Relaxed surfaces of BiNiO3 (P-1)

Miller indices refer to the conventional cell with roughly a = 5.4 Å, b = 5.7 Å, c = 7.7 Å, alpha = 88.0°, beta = 89.8°, gamma = 88.5°. A slab's termination, or an adsorbate's site, needn't be the most stable one. Unless it was free, the lattice is the bulk crystal's, which may come from another functional.

A (112) slab with OH added as an adsorbate (12 Bi, 1 H, 12 Ni and 37 O atoms, net moment 3 μB), relaxed in r2SCAN+U with the first 20 atoms held:
62
Lattice="7.7119 0 0 -0.1623 10.942 0 0 0 22.4676" pbc="T T F"
O 3.8 0.676 6.22
O 7.492 4.321 6.289
O 0.535 9.878 6.39
O 4.123 5.96 6.553
O 6.205 7.603 6.621
Bi 2.106 5.268 7.117
Ni 4.265 2.327 7.213
Ni 0.346 2.661 7.201
Bi 6.105 5.563 7.21
Bi 2.358 10.401 7.219
O 2.38 3.108 7.284
Ni 0.297 8.066 7.296
O 6.249 1.885 7.409
Ni 4.29 7.823 7.371
O 2.308 8.205 7.439
Bi 6.187 10.632 7.408
O 4.242 9.711 8.186
O 0.081 6.247 8.325
O 1.299 0.804 8.352
O 5.071 4.067 8.359
O 7.463 8.995 8.947
O 3.977 1.507 9.028
O 0.323 3.354 9.047
O 5.006 6.84 8.994
O 2.422 5.054 9.237
O 6.388 0.258 9.551
Bi 2.258 2.59 9.585
Bi 6.065 2.458 9.755
Ni 0.475 5.155 9.985
Ni 4.352 5.166 9.972
Ni 0.427 10.661 10.037
Ni 4.282 10.663 10.028
Bi 2.627 7.909 10.221
Bi 6.43 7.773 10.336
O 2.353 10.105 10.467
O 6.261 5.262 10.738
O 4.675 8.808 10.939
O 1.264 1.41 10.991
O 3.667 3.525 10.974
O 0.632 7.003 11
O 3.653 6.27 11.593
O 7.357 9.536 11.598
O 0.859 4.083 11.704
O 4.499 0.662 11.865
O 6.514 2.294 12.388
O 2.344 8.37 12.46
Ni 0.701 2.362 12.596
Ni 4.414 2.532 12.557
O 6.311 7.25 12.628
Bi 2.598 4.819 12.749
Ni 0.521 7.813 12.715
Ni 4.356 7.915 12.72
Bi 2.53 10.548 12.725
Bi 6.605 5.029 12.841
Bi 6.229 10.776 12.986
O 2.431 2.741 13.29
O 4.536 4.347 13.447
O 0.626 0.797 13.517
O 1.173 6.04 13.636
O 4.468 9.568 13.696
O 0.313 8.911 14.168
H 0.32 8.372 14.971

A (112) slab with OH added as an adsorbate (12 Bi, 1 H, 12 Ni and 37 O atoms, net moment 1 μB), relaxed in r2SCAN+U with the first 20 atoms held:
62
Lattice="7.7119 0 0 -0.1623 10.942 0 0 0 22.4676" pbc="T T F"
O 3.8 0.676 6.22
O 7.492 4.321 6.289
O 0.535 9.878 6.39
O 4.123 5.96 6.553
O 6.205 7.603 6.621
Bi 2.106 5.268 7.117
Ni 4.265 2.327 7.213
Ni 0.346 2.661 7.201
Bi 6.105 5.563 7.21
Bi 2.358 10.401 7.219
O 2.38 3.108 7.284
Ni 0.297 8.066 7.296
O 6.249 1.885 7.409
Ni 4.29 7.823 7.371
O 2.308 8.205 7.439
Bi 6.187 10.632 7.408
O 4.242 9.711 8.186
O 0.081 6.247 8.325
O 1.299 0.804 8.352
O 5.071 4.067 8.359
O 3.975 1.495 9.038
O 4.996 6.849 8.998
O 7.47 8.971 8.986
O 0.336 3.35 9.054
O 2.443 5.053 9.227
O 6.404 0.259 9.552
Bi 2.254 2.58 9.593
Bi 6.051 2.484 9.745
Ni 0.513 5.179 9.971
Ni 4.349 5.17 9.967
Ni 0.427 10.66 10.018
Ni 4.345 10.664 10.036
Bi 2.625 7.913 10.271
Bi 6.457 7.685 10.362
O 2.405 10.162 10.456
O 6.275 5.314 10.701
O 1.245 1.368 11.017
O 3.689 3.509 10.973
O 0.691 6.973 10.961
O 4.774 8.873 10.956
O 3.629 6.256 11.591
O 0.886 4.122 11.665
O 7.544 9.567 11.663
O 4.577 0.719 12.036
O 6.28 2.782 12.261
O 2.461 8.471 12.502
Ni 0.583 2.333 12.55
Ni 4.439 2.563 12.629
O 6.239 7.279 12.558
Bi 2.468 10.663 12.596
Bi 2.58 4.787 12.741
Ni 4.355 7.907 12.688
Bi 6.608 4.993 12.807
Ni 0.597 7.762 12.843
Bi 6.357 10.378 13.147
O 2.556 2.658 13.241
O 4.523 4.269 13.433
O 0.119 0.859 13.683
O 1.3 6.019 13.74
O 4.641 9.513 13.795
O -0.064 9.042 14.322
H 7.187 8.594 15.041

A (112) slab with OH added as an adsorbate (12 Bi, 1 H, 12 Ni and 37 O atoms, net moment 1 μB), relaxed in r2SCAN+U with the first 20 atoms held:
62
Lattice="7.7119 0 0 -0.1623 10.942 0 0 0 22.4676" pbc="T T F"
O 3.8 0.676 6.22
O 7.492 4.321 6.289
O 0.535 9.878 6.39
O 4.123 5.96 6.553
O 6.205 7.603 6.621
Bi 2.106 5.268 7.117
Ni 4.265 2.327 7.213
Ni 0.346 2.661 7.201
Bi 6.105 5.563 7.21
Bi 2.358 10.401 7.219
O 2.38 3.108 7.284
Ni 0.297 8.066 7.296
O 6.249 1.885 7.409
Ni 4.29 7.823 7.371
O 2.308 8.205 7.439
Bi 6.187 10.632 7.408
O 4.242 9.711 8.186
O 0.081 6.247 8.325
O 1.299 0.804 8.352
O 5.071 4.067 8.359
O 3.99 1.498 9.044
O 4.996 6.843 8.98
O 7.422 9.002 8.959
O 0.298 3.34 9.057
O 2.444 5.044 9.213
O 6.407 0.301 9.583
Bi 2.256 2.61 9.632
Bi 6.029 2.484 9.735
Ni 0.516 5.189 9.962
Ni 4.342 5.176 9.968
Ni 4.344 10.641 10.048
Ni 0.434 10.663 10.027
Bi 2.622 7.891 10.278
Bi 6.452 7.69 10.353
O 2.396 10.13 10.454
O 6.273 5.329 10.675
O 3.771 3.464 10.915
O 1.293 1.35 11.03
O 0.666 6.986 10.951
O 4.764 8.826 10.96
O 1.016 4.123 11.551
O 3.605 6.242 11.589
O 7.483 9.541 11.639
O 4.604 0.576 11.993
O 6.352 2.746 11.97
Ni 0.584 2.382 12.502
O 2.45 8.45 12.504
Ni 4.417 2.534 12.57
O 6.228 7.212 12.598
Bi 2.498 10.628 12.605
Ni 4.346 7.868 12.708
Bi 2.575 4.79 12.808
Bi 6.569 5.01 12.783
Ni 0.568 7.773 12.849
Bi 6.293 10.401 13.115
O 2.444 2.726 13.303
O 4.563 4.364 13.436
O 7.688 0.944 13.649
O 1.214 6.015 13.722
O 4.632 9.469 13.824
O -0.074 9.08 14.293
H 7.182 8.658 15.031

A (112) slab with OH added as an adsorbate (12 Bi, 1 H, 12 Ni and 37 O atoms, net moment 1 μB), relaxed in r2SCAN+U with the first 20 atoms held:
62
Lattice="7.7119 0 0 -0.1623 10.942 0 0 0 22.4676" pbc="T T F"
O 3.8 0.676 6.22
O 7.492 4.321 6.289
O 0.535 9.878 6.39
O 4.123 5.96 6.553
O 6.205 7.603 6.621
Bi 2.106 5.268 7.117
Ni 4.265 2.327 7.213
Ni 0.346 2.661 7.201
Bi 6.105 5.563 7.21
Bi 2.358 10.401 7.219
O 2.38 3.108 7.284
Ni 0.297 8.066 7.296
O 6.249 1.885 7.409
Ni 4.29 7.823 7.371
O 2.308 8.205 7.439
Bi 6.187 10.632 7.408
O 4.242 9.711 8.186
O 0.081 6.247 8.325
O 1.299 0.804 8.352
O 5.071 4.067 8.359
O 3.979 1.507 9.024
O 5.01 6.83 8.988
O 7.46 8.992 8.956
O 0.327 3.347 9.055
O 2.42 5.042 9.239
O 6.402 0.268 9.534
Bi 2.262 2.595 9.588
Bi 6.054 2.456 9.731
Ni 0.478 5.162 9.992
Ni 4.341 5.172 9.98
Ni 4.312 10.649 10.016
Ni 0.437 10.678 10.015
Bi 6.452 7.726 10.331
Bi 2.604 7.908 10.284
O 2.364 10.13 10.452
O 6.256 5.287 10.745
O 4.743 8.827 10.926
O 1.284 1.409 11.026
O 3.66 3.523 10.978
O 0.635 6.991 10.985
O 3.618 6.277 11.604
O 7.441 9.619 11.608
O 0.817 4.079 11.743
O 4.528 0.66 11.837
O 6.516 2.126 12.421
Ni 4.426 2.527 12.548
O 2.464 8.472 12.53
Ni 0.665 2.362 12.635
O 6.239 7.262 12.646
Bi 2.543 10.652 12.636
Ni 4.395 8.003 12.719
Bi 2.574 4.828 12.77
Bi 6.589 5.136 12.865
Ni 0.531 7.9 12.856
Bi 6.374 10.75 13.004
O 2.408 2.744 13.297
O 4.529 4.341 13.43
O 0.581 0.832 13.6
O 1.166 6.048 13.671
O 4.712 9.705 13.702
O -0.117 9.257 14.237
H 7.053 8.854 14.922

A (112) slab with OH added as an adsorbate (12 Bi, 1 H, 12 Ni and 37 O atoms, net moment 1 μB), relaxed in r2SCAN+U with the first 20 atoms held:
62
Lattice="7.7119 0 0 -0.1623 10.942 0 0 0 22.4676" pbc="T T F"
O 3.8 0.676 6.22
O 7.492 4.321 6.289
O 0.535 9.878 6.39
O 4.123 5.96 6.553
O 6.205 7.603 6.621
Bi 2.106 5.268 7.117
Ni 4.265 2.327 7.213
Ni 0.346 2.661 7.201
Bi 6.105 5.563 7.21
Bi 2.358 10.401 7.219
O 2.38 3.108 7.284
Ni 0.297 8.066 7.296
O 6.249 1.885 7.409
Ni 4.29 7.823 7.371
O 2.308 8.205 7.439
Bi 6.187 10.632 7.408
O 4.242 9.711 8.186
O 0.081 6.247 8.325
O 1.299 0.804 8.352
O 5.071 4.067 8.359
O 3.991 1.493 9.04
O 4.995 6.842 8.98
O 7.42 9.002 8.956
O 0.297 3.327 9.064
O 2.442 5.044 9.216
O 6.409 0.302 9.579
Bi 2.262 2.606 9.627
Bi 6.029 2.483 9.733
Ni 0.514 5.182 9.966
Ni 4.34 5.177 9.968
Ni 4.346 10.635 10.049
Ni 0.436 10.67 10.024
Bi 6.456 7.686 10.349
Bi 2.626 7.889 10.279
O 2.395 10.128 10.447
O 6.272 5.329 10.679
O 3.766 3.467 10.918
O 1.304 1.353 11.036
O 0.671 6.985 10.951
O 4.775 8.828 10.962
O 1.001 4.129 11.575
O 3.61 6.245 11.589
O 7.495 9.549 11.637
O 4.597 0.57 11.992
O 6.367 2.708 11.957
Ni 0.585 2.392 12.507
O 2.461 8.457 12.501
Ni 4.424 2.531 12.561
O 6.24 7.216 12.598
Bi 2.484 10.637 12.594
Ni 4.356 7.873 12.711
Bi 2.583 4.793 12.813
Bi 6.572 5.019 12.788
Ni 0.58 7.779 12.847
Bi 6.297 10.409 13.103
O 2.446 2.725 13.298
O 4.566 4.368 13.437
O 7.694 0.962 13.644
O 1.23 6.026 13.725
O 4.655 9.466 13.833
O -0.048 9.107 14.276
H 7.246 8.711 15.048

A (112) slab (12 Bi, 12 Ni and 36 O atoms), relaxed in r2SCAN+U with the first 20 atoms held:
60
Lattice="7.7119 0 0 -0.1623 10.942 0 0 0 22.4676" pbc="T T F"
O 3.8 0.676 6.22
O 7.492 4.321 6.289
O 0.535 9.878 6.39
O 4.123 5.96 6.553
O 6.205 7.603 6.621
Bi 2.106 5.268 7.117
Ni 4.265 2.327 7.213
Ni 0.346 2.661 7.201
Bi 6.105 5.563 7.21
Bi 2.358 10.401 7.219
O 2.38 3.108 7.284
Ni 0.297 8.066 7.296
O 6.249 1.885 7.409
Ni 4.29 7.823 7.371
O 2.308 8.205 7.439
Bi 6.187 10.632 7.408
O 4.242 9.711 8.186
O 0.081 6.247 8.325
O 1.299 0.804 8.352
O 5.071 4.067 8.359
O 3.97 1.493 9.031
O 4.987 6.858 9.008
O 7.435 8.977 8.971
O 0.347 3.337 9.065
O 2.459 5.073 9.219
O 6.405 0.266 9.595
Bi 2.271 2.604 9.613
Bi 6.047 2.498 9.777
Ni 0.537 5.175 9.968
Ni 4.359 5.17 9.974
Ni 0.436 10.648 9.971
Ni 4.315 10.657 10.007
Bi 6.48 7.646 10.345
Bi 2.7 7.881 10.267
O 2.379 10.12 10.396
O 6.289 5.307 10.703
O 0.744 6.993 10.89
O 1.283 1.354 11.038
O 3.724 3.496 10.963
O 4.88 8.926 11.004
O 0.968 4.154 11.62
O 3.669 6.288 11.604
O -0.04 9.582 11.742
O 4.556 0.644 11.915
O 6.378 2.708 12.294
O 2.496 8.479 12.533
Bi 2.208 10.671 12.502
Ni 0.623 2.378 12.593
Ni 4.41 2.57 12.635
O 6.368 7.272 12.561
Ni 0.686 7.66 12.748
Ni 4.459 7.952 12.735
Bi 2.606 4.808 12.788
Bi 6.588 4.944 12.832
Bi 6.144 10.639 12.755
O 2.461 2.742 13.33
O 4.542 4.414 13.489
O 0.158 0.715 13.578
O 1.28 6.057 13.722
O 4.987 9.461 13.873

A (112) slab with O added as an adsorbate (12 Bi, 12 Ni and 37 O atoms), relaxed in r2SCAN+U with the first 20 atoms held:
61
Lattice="7.7119 0 0 -0.1623 10.942 0 0 0 22.4676" pbc="T T F"
O 3.8 0.676 6.22
O 7.492 4.321 6.289
O 0.535 9.878 6.39
O 4.123 5.96 6.553
O 6.205 7.603 6.621
Bi 2.106 5.268 7.117
Ni 4.265 2.327 7.213
Ni 0.346 2.661 7.201
Bi 6.105 5.563 7.21
Bi 2.358 10.401 7.219
O 2.38 3.108 7.284
Ni 0.297 8.066 7.296
O 6.249 1.885 7.409
Ni 4.29 7.823 7.371
O 2.308 8.205 7.439
Bi 6.187 10.632 7.408
O 4.242 9.711 8.186
O 0.081 6.247 8.325
O 1.299 0.804 8.352
O 5.071 4.067 8.359
O 7.421 8.996 8.937
O 3.98 1.518 9.018
O 4.991 6.837 8.982
O 0.334 3.365 9.071
O 2.435 5.042 9.243
O 6.396 0.276 9.547
Bi 2.261 2.6 9.597
Bi 6.05 2.478 9.716
Ni 0.507 5.196 10.03
Ni 4.354 5.186 9.986
Ni 4.283 10.641 9.974
Ni 0.425 10.661 9.993
Bi 6.42 7.732 10.338
Bi 2.62 7.891 10.293
O 2.331 10.118 10.425
O 6.272 5.33 10.745
O 4.708 8.849 10.924
O 1.273 1.401 11.029
O 3.708 3.515 10.98
O 0.628 7.024 10.997
O 3.643 6.295 11.625
O 7.396 9.561 11.608
O 4.54 0.655 11.735
O 0.895 4.229 11.828
O 6.467 2.125 12.564
Ni 4.509 2.49 12.575
O 6.229 7.328 12.644
O 2.416 8.518 12.561
Bi 2.442 10.704 12.597
Ni 0.742 2.28 12.715
Ni 4.378 8.048 12.749
Bi 2.751 4.704 12.786
Ni 0.49 7.969 12.762
Bi 6.211 10.901 12.765
Bi 6.625 5.179 12.888
O 2.592 2.637 13.315
O 4.695 4.302 13.437
O 0.518 0.425 13.573
O 4.839 9.736 13.723
O 0.723 6.531 14.035
O 1.995 6.034 14.317

A (112) slab with O added as an adsorbate (12 Bi, 12 Ni and 37 O atoms), relaxed in r2SCAN+U with the first 20 atoms held:
61
Lattice="7.7119 0 0 -0.1623 10.942 0 0 0 22.4676" pbc="T T F"
O 3.8 0.676 6.22
O 7.492 4.321 6.289
O 0.535 9.878 6.39
O 4.123 5.96 6.553
O 6.205 7.603 6.621
Bi 2.106 5.268 7.117
Ni 4.265 2.327 7.213
Ni 0.346 2.661 7.201
Bi 6.105 5.563 7.21
Bi 2.358 10.401 7.219
O 2.38 3.108 7.284
Ni 0.297 8.066 7.296
O 6.249 1.885 7.409
Ni 4.29 7.823 7.371
O 2.308 8.205 7.439
Bi 6.187 10.632 7.408
O 4.242 9.711 8.186
O 0.081 6.247 8.325
O 1.299 0.804 8.352
O 5.071 4.067 8.359
O 7.437 8.993 8.935
O 3.971 1.512 9.03
O 0.33 3.349 9.043
O 5.015 6.844 8.993
O 2.446 5.065 9.233
O 6.377 0.268 9.551
Bi 2.248 2.602 9.627
Bi 6.036 2.473 9.725
Ni 0.505 5.173 9.984
Ni 4.37 5.176 9.98
Ni 0.416 10.649 9.989
Ni 4.266 10.643 10.005
Bi 6.462 7.748 10.349
Bi 2.675 7.863 10.251
O 2.322 10.064 10.433
O 6.287 5.303 10.734
O 4.72 8.815 10.95
O 1.299 1.34 11.036
O 3.714 3.507 10.968
O 0.683 7.02 11.013
O 0.936 4.084 11.614
O 3.678 6.285 11.612
O 7.372 9.586 11.581
O 4.453 0.617 11.821
O 6.398 2.149 12.481
O 2.433 8.409 12.532
Ni 0.698 2.29 12.649
Ni 4.422 2.512 12.596
Bi 2.337 10.619 12.612
Bi 2.632 4.771 12.736
O 6.369 7.24 12.66
Bi 6.642 5.054 12.848
Ni 0.623 7.712 12.805
Ni 4.451 7.993 12.76
Bi 6.188 10.877 12.795
O 2.509 2.741 13.332
O 4.604 4.381 13.41
O 0.46 0.538 13.564
O 1.195 5.977 13.618
O 4.866 9.646 13.745
O 0.459 8.527 14.311

A (112) slab with O added as an adsorbate (12 Bi, 12 Ni and 37 O atoms, net moment 2 μB), relaxed in r2SCAN+U with the first 20 atoms held:
61
Lattice="7.7119 0 0 -0.1623 10.942 0 0 0 22.4676" pbc="T T F"
O 3.8 0.676 6.22
O 7.492 4.321 6.289
O 0.535 9.878 6.39
O 4.123 5.96 6.553
O 6.205 7.603 6.621
Bi 2.106 5.268 7.117
Ni 4.265 2.327 7.213
Ni 0.346 2.661 7.201
Bi 6.105 5.563 7.21
Bi 2.358 10.401 7.219
O 2.38 3.108 7.284
Ni 0.297 8.066 7.296
O 6.249 1.885 7.409
Ni 4.29 7.823 7.371
O 2.308 8.205 7.439
Bi 6.187 10.632 7.408
O 4.242 9.711 8.186
O 0.081 6.247 8.325
O 1.299 0.804 8.352
O 5.071 4.067 8.359
O 7.441 8.992 8.943
O 3.974 1.508 9.026
O 5.011 6.837 8.986
O 0.331 3.347 9.05
O 2.442 5.067 9.23
O 6.383 0.266 9.561
Bi 2.248 2.587 9.624
Bi 6.039 2.473 9.728
Ni 0.51 5.174 9.989
Ni 4.361 5.171 9.976
Ni 0.42 10.645 9.995
Ni 4.27 10.648 10.002
Bi 2.683 7.872 10.229
Bi 6.46 7.726 10.336
O 2.328 10.079 10.416
O 6.284 5.306 10.737
O 4.742 8.829 10.931
O 1.284 1.349 11.047
O 3.701 3.507 10.97
O 0.683 7.021 10.991
O 0.913 4.109 11.648
O 3.675 6.281 11.594
O 7.414 9.565 11.622
O 4.441 0.632 11.816
O 6.396 2.153 12.491
O 2.464 8.423 12.461
Ni 4.409 2.527 12.604
O 6.357 7.263 12.634
Bi 2.336 10.615 12.617
Ni 0.696 2.301 12.667
Bi 2.618 4.8 12.745
Ni 4.455 8.005 12.737
Ni 0.642 7.789 12.758
Bi 6.172 10.888 12.782
Bi 6.639 5.093 12.857
O 2.5 2.762 13.348
O 4.595 4.402 13.41
O 0.441 0.531 13.578
O 1.202 6.056 13.618
O 4.846 9.66 13.725
O 0.582 8.73 14.258

A (112) slab with O added as an adsorbate (12 Bi, 12 Ni and 37 O atoms, net moment 2 μB), relaxed in r2SCAN+U with the first 20 atoms held:
61
Lattice="7.7119 0 0 -0.1623 10.942 0 0 0 22.4676" pbc="T T F"
O 3.8 0.676 6.22
O 7.492 4.321 6.289
O 0.535 9.878 6.39
O 4.123 5.96 6.553
O 6.205 7.603 6.621
Bi 2.106 5.268 7.117
Ni 4.265 2.327 7.213
Ni 0.346 2.661 7.201
Bi 6.105 5.563 7.21
Bi 2.358 10.401 7.219
O 2.38 3.108 7.284
Ni 0.297 8.066 7.296
O 6.249 1.885 7.409
Ni 4.29 7.823 7.371
O 2.308 8.205 7.439
Bi 6.187 10.632 7.408
O 4.242 9.711 8.186
O 0.081 6.247 8.325
O 1.299 0.804 8.352
O 5.071 4.067 8.359
O 7.439 8.996 8.943
O 3.973 1.513 9.025
O 0.331 3.352 9.048
O 5.018 6.842 8.995
O 2.442 5.064 9.231
O 6.388 0.271 9.555
Bi 2.252 2.606 9.622
Bi 6.036 2.481 9.72
Ni 0.504 5.183 9.989
Ni 4.36 5.178 9.976
Ni 4.28 10.645 9.992
Ni 0.419 10.656 9.99
Bi 2.646 7.873 10.264
Bi 6.463 7.742 10.356
O 2.329 10.088 10.419
O 6.277 5.275 10.728
O 4.736 8.833 10.932
O 1.299 1.354 11.041
O 3.711 3.508 10.967
O 0.659 7.02 11.005
O 0.931 4.105 11.632
O 3.647 6.284 11.596
O 7.404 9.584 11.607
O 4.472 0.641 11.799
O 6.403 2.153 12.52
O 2.478 8.454 12.526
Ni 4.427 2.53 12.597
O 6.273 7.227 12.642
Bi 2.39 10.657 12.578
Ni 0.707 2.301 12.663
Bi 2.619 4.791 12.739
Ni 4.433 8.016 12.737
Bi 6.607 5.078 12.842
Bi 6.206 10.894 12.805
Ni 0.632 7.77 12.908
O 2.512 2.76 13.343
O 4.595 4.396 13.411
O 0.476 0.534 13.587
O 1.223 6.035 13.648
O 4.853 9.682 13.728
O 0.172 8.733 14.281

A (112) slab with O2H added as an adsorbate (12 Bi, 1 H, 12 Ni and 38 O atoms, net moment 1 μB), relaxed in r2SCAN+U with the first 20 atoms held:
63
Lattice="7.7119 0 0 -0.1623 10.942 0 0 0 22.4676" pbc="T T F"
O 3.8 0.676 6.22
O 7.492 4.321 6.289
O 0.535 9.878 6.39
O 4.123 5.96 6.553
O 6.205 7.603 6.621
Bi 2.106 5.268 7.117
Ni 4.265 2.327 7.213
Ni 0.346 2.661 7.201
Bi 6.105 5.563 7.21
Bi 2.358 10.401 7.219
O 2.38 3.108 7.284
Ni 0.297 8.066 7.296
O 6.249 1.885 7.409
Ni 4.29 7.823 7.371
O 2.308 8.205 7.439
Bi 6.187 10.632 7.408
O 4.242 9.711 8.186
O 0.081 6.247 8.325
O 1.299 0.804 8.352
O 5.071 4.067 8.359
O 3.972 1.512 9.022
O 5.015 6.836 8.99
O 7.434 8.995 8.952
O 0.332 3.343 9.053
O 2.443 5.063 9.232
O 6.39 0.275 9.554
Bi 2.248 2.596 9.635
Bi 6.035 2.479 9.719
Ni 0.51 5.176 9.991
Ni 4.358 5.174 9.981
Ni 4.292 10.64 9.973
Ni 0.424 10.656 9.996
Bi 6.466 7.713 10.343
Bi 2.656 7.86 10.265
O 2.35 10.086 10.388
O 6.284 5.308 10.734
O 4.769 8.839 10.933
O 3.708 3.507 10.969
O 0.672 7.016 10.978
O 1.291 1.34 11.071
O 0.931 4.093 11.643
O 3.658 6.279 11.606
O 7.445 9.632 11.658
O 4.451 0.654 11.772
O 6.41 2.121 12.461
O 2.485 8.464 12.516
Bi 2.435 10.652 12.526
Ni 4.422 2.541 12.598
Ni 0.704 2.299 12.699
O 6.31 7.26 12.662
Ni 4.442 8.02 12.739
Bi 2.612 4.8 12.764
Bi 6.185 10.898 12.781
Bi 6.624 5.115 12.858
Ni 0.628 7.781 12.853
O 2.515 2.758 13.359
O 4.601 4.394 13.408
O 1.214 6.023 13.669
O 4.797 9.724 13.702
O 0.345 0.576 13.797
O 0.148 8.727 14.535
H 0.624 10.52 14.71
O 0.97 9.591 15.124

A (112) slab with O2H added as an adsorbate (12 Bi, 1 H, 12 Ni and 38 O atoms, net moment 1 μB), relaxed in r2SCAN+U with the first 20 atoms held:
63
Lattice="7.7119 0 0 -0.1623 10.942 0 0 0 22.4676" pbc="T T F"
O 3.8 0.676 6.22
O 7.492 4.321 6.289
O 0.535 9.878 6.39
O 4.123 5.96 6.553
O 6.205 7.603 6.621
Bi 2.106 5.268 7.117
Ni 4.265 2.327 7.213
Ni 0.346 2.661 7.201
Bi 6.105 5.563 7.21
Bi 2.358 10.401 7.219
O 2.38 3.108 7.284
Ni 0.297 8.066 7.296
O 6.249 1.885 7.409
Ni 4.29 7.823 7.371
O 2.308 8.205 7.439
Bi 6.187 10.632 7.408
O 4.242 9.711 8.186
O 0.081 6.247 8.325
O 1.299 0.804 8.352
O 5.071 4.067 8.359
O 3.971 1.518 9.016
O 0.329 3.343 9.049
O 5.013 6.846 8.993
O 7.443 9.002 8.953
O 2.441 5.073 9.225
O 6.395 0.268 9.571
Bi 2.241 2.586 9.642
Bi 6.038 2.476 9.728
Ni 0.502 5.175 9.978
Ni 4.355 5.175 9.969
Ni 0.438 10.644 10.026
Ni 4.277 10.661 9.968
Bi 2.643 7.874 10.23
Bi 6.458 7.739 10.343
O 2.358 10.079 10.393
O 6.271 5.299 10.733
O 0.657 7 10.945
O 4.765 8.858 10.945
O 3.7 3.524 10.973
O 1.277 1.343 11.075
O 0.939 4.107 11.621
O 3.661 6.279 11.579
O 4.395 0.712 11.745
O 7.504 9.552 11.701
O 6.412 2.194 12.516
O 2.452 8.412 12.481
Ni 4.422 2.577 12.602
Bi 2.5 10.598 12.586
Ni 0.714 2.347 12.672
Bi 2.61 4.82 12.742
O 6.292 7.256 12.69
Ni 4.382 7.963 12.72
Bi 6.601 5.096 12.844
Ni 0.606 7.752 12.782
Bi 6.092 10.873 12.769
O 2.509 2.804 13.376
O 4.591 4.433 13.433
O 1.223 6.043 13.67
O 4.532 9.695 13.671
O 0.489 0.693 13.903
O 0.391 8.548 14.728
H 0.458 0.962 14.828
O 1.377 8.778 15.4

A (112) slab with O2H added as an adsorbate (12 Bi, 1 H, 12 Ni and 38 O atoms, net moment 1 μB), relaxed in r2SCAN+U with the first 20 atoms held:
63
Lattice="7.7119 0 0 -0.1623 10.942 0 0 0 22.4676" pbc="T T F"
O 3.8 0.676 6.22
O 7.492 4.321 6.289
O 0.535 9.878 6.39
O 4.123 5.96 6.553
O 6.205 7.603 6.621
Bi 2.106 5.268 7.117
Ni 4.265 2.327 7.213
Ni 0.346 2.661 7.201
Bi 6.105 5.563 7.21
Bi 2.358 10.401 7.219
O 2.38 3.108 7.284
Ni 0.297 8.066 7.296
O 6.249 1.885 7.409
Ni 4.29 7.823 7.371
O 2.308 8.205 7.439
Bi 6.187 10.632 7.408
O 4.242 9.711 8.186
O 0.081 6.247 8.325
O 1.299 0.804 8.352
O 5.071 4.067 8.359
O 3.975 1.498 9.024
O 0.337 3.35 9.05
O 5.007 6.823 8.98
O 7.449 8.987 8.985
O 2.454 5.07 9.226
O 6.395 0.273 9.576
Bi 2.258 2.594 9.627
Bi 6.048 2.476 9.72
Ni 0.54 5.173 9.986
Ni 4.361 5.162 9.976
Ni 4.288 10.639 9.99
Ni 0.438 10.674 9.999
Bi 6.484 7.631 10.304
Bi 2.673 7.868 10.272
O 2.351 10.079 10.367
O 6.31 5.319 10.729
O 3.72 3.498 10.965
O 0.712 7.032 10.967
O 4.906 8.883 10.96
O 1.293 1.363 11.068
O 0.95 4.116 11.643
O 3.696 6.273 11.596
O 4.385 0.61 11.838
O -0.042 9.799 11.843
O 6.422 2.088 12.32
O 2.578 8.469 12.474
Bi 2.289 10.611 12.549
Ni 4.407 2.515 12.587
Ni 0.708 2.365 12.671
O 6.355 7.26 12.657
Ni 4.514 8.036 12.735
Bi 6.133 10.911 12.742
Bi 2.654 4.804 12.768
Bi 6.663 5.133 12.869
Ni 0.699 7.783 12.89
O 2.514 2.77 13.361
O 4.646 4.362 13.389
O 1.263 6.011 13.68
O 4.952 9.658 13.782
O 0.066 0.881 14.041
O 0.526 8.635 14.649
H 0.516 0.285 14.668
O 1.318 9.654 14.828

A (112) slab with OH added as an adsorbate (12 Bi, 1 H, 12 Ni and 37 O atoms, net moment 1 μB), relaxed in r2SCAN+U with the first 20 atoms held:
62
Lattice="7.7119 0 0 -0.1623 10.942 0 0 0 22.4676" pbc="T T F"
O 3.8 0.676 6.22
O 7.492 4.321 6.289
O 0.535 9.878 6.39
O 4.123 5.96 6.553
O 6.205 7.603 6.621
Bi 2.106 5.268 7.117
Ni 4.265 2.327 7.213
Ni 0.346 2.661 7.201
Bi 6.105 5.563 7.21
Bi 2.358 10.401 7.219
O 2.38 3.108 7.284
Ni 0.297 8.066 7.296
O 6.249 1.885 7.409
Ni 4.29 7.823 7.371
O 2.308 8.205 7.439
Bi 6.187 10.632 7.408
O 4.242 9.711 8.186
O 0.081 6.247 8.325
O 1.299 0.804 8.352
O 5.071 4.067 8.359
O 3.98 1.461 8.99
O 4.978 6.833 8.991
O 7.422 8.992 8.975
O 0.353 3.337 9.091
O 2.433 5.057 9.221
O 6.412 0.276 9.579
Bi 2.294 2.592 9.571
Bi 6.034 2.481 9.728
Ni 0.536 5.169 10.021
Ni 4.329 5.155 9.98
Ni 4.323 10.646 10.004
Ni 0.441 10.679 9.995
Bi 6.438 7.657 10.317
Bi 2.702 7.91 10.288
O 2.37 10.148 10.379
O 6.296 5.346 10.745
O 3.74 3.445 10.865
O 0.696 7.047 10.913
O 4.837 8.879 10.99
O 1.346 1.423 11.077
O 3.621 6.255 11.553
O 4.497 0.682 11.845
O -0.053 9.75 11.806
O 0.884 4.217 11.85
O 6.566 2.21 12.262
Ni 4.291 2.559 12.525
O 2.48 8.527 12.512
Bi 2.299 10.721 12.503
O 6.376 7.32 12.617
Ni 0.712 2.479 12.657
Ni 0.622 7.851 12.733
Bi 6.429 0.063 12.792
Bi 6.669 5.176 12.899
Ni 4.475 8.019 12.861
Bi 2.709 5.097 13.064
O 4.614 4.253 13.34
O 2.408 2.866 13.36
O 0.47 0.896 13.664
O 1.031 6.185 13.72
O 5.117 9.728 13.835
O 3.831 6.673 14.268
H 3.209 7.119 14.854
